Relaxed point defects in SeS3Cd4 (I4/mmm)

Each is one defect in a periodic cell, named by the atoms that it adds and removes. Nearby atoms may have rearranged, and its site needn't be the most stable one. Unless it was free, the lattice is the bulk crystal's, which may come from another functional.

Cl in place of one S atom (Cd24ClS17Se6, charge +1), relaxed in r2SCAN:
48
Lattice="2.7587 -8.2761 -5.5081 2.7587 8.2761 -5.5081 8.2761 -2.7587 5.5081" pbc="T T T"
Se 5.528 0.003 -10.969
S 5.513 -2.825 -8.253
Cd 5.514 -0.153 -8.181
S 8.254 -0.015 -8.244
Cd 8.287 -5.514 -5.482
Se 2.775 -2.783 -5.467
Cd 5.522 -2.769 -5.496
Se 8.269 -2.751 -5.461
Cd 11.037 -2.762 -5.514
S 5.502 0.04 -5.536
Cd 8.268 -0.003 -5.515
S 11.064 -0.006 -5.475
S 5.504 5.495 -5.54
S 5.485 -5.534 -5.442
Cd 5.516 2.755 -5.353
Cl 2.763 -5.521 -2.757
Cd 5.668 -5.522 -2.824
Cd 11.063 -5.515 -2.833
S 5.487 -2.779 -2.753
S 11.064 -2.731 -2.758
Cd 5.495 -0.007 -2.833
Cd 10.882 0.005 -2.846
S 2.765 0.064 -2.777
S 8.201 0.052 -2.771
Cd 5.532 5.523 -2.817
S 8.282 5.506 -2.754
Cd 8.275 -8.292 -2.677
S 8.353 -5.562 -2.731
Cd 8.279 -2.765 -2.68
Cd 2.76 -2.609 -2.67
Cd 2.757 2.758 -2.684
S 5.499 2.804 -2.695
Cd 8.281 2.77 -2.676
Cd 11.032 -8.285 -0.157
Se 5.495 -5.524 -0.062
Se 11.064 0.017 -0.093
Cd 8.278 -5.514 0.009
Cd 5.518 -2.76 0.002
S 8.292 -2.761 -0.035
Cd 11.033 -2.749 -0.023
Cd 2.76 0.002 0.005
Se 5.508 -0.002 -0.003
Cd 8.279 0.004 -0.029
S 8.292 2.766 0.003
Cd 11.035 2.755 -0.007
S 8.305 -5.508 2.739
Cd 8.267 -2.763 2.666
S 8.291 -0.036 2.695
